Relaxed surfaces of In2CdGeAs4 (I-4)

Miller indices refer to the conventional cell with roughly a = 6.1 Å, c = 11.8 Å. A slab's termination, or an adsorbate's site, needn't be the most stable one. Unless it was free, the lattice is the bulk crystal's, which may come from another functional.

A (102) slab (20 As, 5 Cd, 5 Ge and 10 In atoms), relaxed in r2SCAN+rVV10 with the first 8 atoms held:
40
Lattice="5.9636 0 0 0 16.8743 0 0 0 23.0227" pbc="T T F"
As 4.383 14.801 11.409
Cd 0 0.003 11.514
As 4.57 2.213 11.487
Ge 0 4.222 11.514
As 4.562 6.226 11.546
In 0 8.441 11.514
In 0 12.659 11.514
As 4.375 10.523 11.614
As 4.281 2.103 6.914
As 4.524 10.39 6.974
As 4.27 6.596 7.066
As 4.115 14.75 7.246
Cd 5.453 4.314 7.641
In 5.573 0.042 7.794
Ge 5.548 8.433 7.834
In 5.585 12.639 7.77
In 3.097 2.166 9.253
As 1.454 8.494 9.324
Cd 3.118 10.546 9.264
In 2.971 6.281 9.396
As 1.625 12.722 9.406
Ge 2.962 14.771 9.399
As 1.375 4.173 9.464
As 1.639 16.815 9.463
As 1.448 4.34 13.504
In 2.963 2.185 13.604
As 1.635 8.503 13.589
Ge 2.974 10.555 13.661
As 1.54 12.542 13.682
In 3.032 14.693 13.694
As 1.49 16.851 13.68
Cd 3.187 6.355 13.848
Ge 5.584 0.016 15.125
In 5.553 4.22 15.32
In 5.555 8.443 15.275
Cd 5.494 12.619 15.344
As 4.027 10.515 15.839
As 4.37 1.933 15.901
As 4.452 14.975 15.92
As 4.387 6.318 16.229

A (110) slab (12 As, 3 Cd, 3 Ge and 6 In atoms), relaxed in r2SCAN+rVV10 with the first 8 atoms held:
24
Lattice="7.3078 0 0 -2.4411 6.888 0 0 0 25.06" pbc="T T F"
In 0 0 11.412
As 0.117 2.661 11.407
Ge 2.433 3.444 11.412
As 2.397 5.889 11.418
As 3.606 2.608 13.389
Cd 3.654 0 13.521
In -1.221 3.444 13.521
As -1.262 6.061 13.653
As -0.12 2.458 6.796
As 2.457 6.217 6.956
Ge 7.016 0.254 7.681
In 2.083 3.653 7.68
Cd -1.113 3.329 9.168
As -1.274 5.987 9.164
In 1.211 6.874 9.269
As 3.666 2.608 9.464
As -0.012 2.449 15.623
As 2.561 6.062 15.621
In 2.483 3.398 15.729
Ge -2.433 6.879 15.673
In 3.359 0.328 17.277
Cd 5.69 3.612 17.311
As -1.441 6.194 17.746
As 3.394 2.745 18.098

A (121) slab (16 As, 4 Cd, 4 Ge and 8 In atoms), relaxed in r2SCAN+rVV10 with the first 12 atoms held:
32
Lattice="7.3078 0 0 -0.0077 11.1594 0 0 0 24.3339" pbc="T T F"
As 4.903 5.705 10.254
In 2.433 4.782 10.637
As 3.687 9.483 10.853
Cd 1.213 8.767 11.288
As 2.317 2.32 11.648
Ge 0 1.593 11.938
As 1.26 6.402 12.396
In 6.087 5.579 12.589
As 0.028 10.487 12.857
In 4.867 9.564 13.24
As 6.128 3.106 13.456
Cd 3.654 2.39 13.89
As 3.541 8.712 7.223
As 2.785 11.088 7.455
In 1.576 7.094 7.913
As 1.698 4.55 8.068
In 0.425 11.041 8.579
Cd 6.645 4.234 8.993
As 7.069 8.58 9.009
Ge 4.74 8.01 9.322
As 6.18 1.682 9.732
In 3.651 0.742 9.886
As 4.657 7.055 14.225
Ge 2.326 6.261 14.601
As 3.784 0.051 15.024
In 1.357 10.15 15.223
In 0.497 2.81 15.474
As 2.693 4.134 15.733
Cd 6.304 7.712 16.074
As 1.535 7.761 16.345
Ge 5.542 10.397 16.472
As 0.087 0.664 16.943

A (001) slab (24 As, 6 Cd, 6 Ge and 12 In atoms), relaxed in r2SCAN+rVV10 with the first 28 atoms held:
48
Lattice="8.4338 0 0 0 8.4338 0 0 0 32.285" pbc="T T F"
As 1.976 0.006 11.614
As 2.241 4.211 11.614
As 6.193 4.222 11.614
As 6.458 8.428 11.614
Cd 2.108 2.108 13.158
In 6.325 2.108 13.158
In 2.108 6.325 13.158
Cd 6.325 6.325 13.158
As 4.211 1.976 14.702
As 0.006 2.241 14.702
As 8.428 6.193 14.702
As 4.222 6.458 14.702
In 0 0 16.143
Ge 4.217 0 16.143
Ge 0 4.217 16.143
In 4.217 4.217 16.143
As 6.193 0.006 17.583
As 1.976 4.222 17.583
As 6.458 4.211 17.583
As 2.241 8.428 17.583
In 2.108 2.108 19.127
Cd 6.325 2.108 19.127
Cd 2.108 6.325 19.127
In 6.325 6.325 19.127
As 8.428 1.976 20.671
As 4.222 2.241 20.671
As 4.211 6.193 20.671
As 0.006 6.458 20.671
Cd 6.325 2.108 8.31
In 6.325 6.325 8.43
As 0.378 1.912 8.577
As 3.838 2.305 8.577
As 3.858 6.164 8.654
As 0.358 6.487 8.654
In 4.159 0.095 10.12
In 0.057 4.122 10.12
Ge 0.033 0.056 10.161
Ge 4.184 4.161 10.161
In 0.065 4.241 22.148
Ge 4.096 4.28 22.129
Ge 0.121 8.371 22.129
In 4.152 8.409 22.148
As 6.512 0.303 23.532
As 6.139 3.914 23.532
As 2.201 5.069 23.66
As 2.016 7.582 23.66
Cd 6.325 6.325 24.102
In 6.325 2.108 25.713
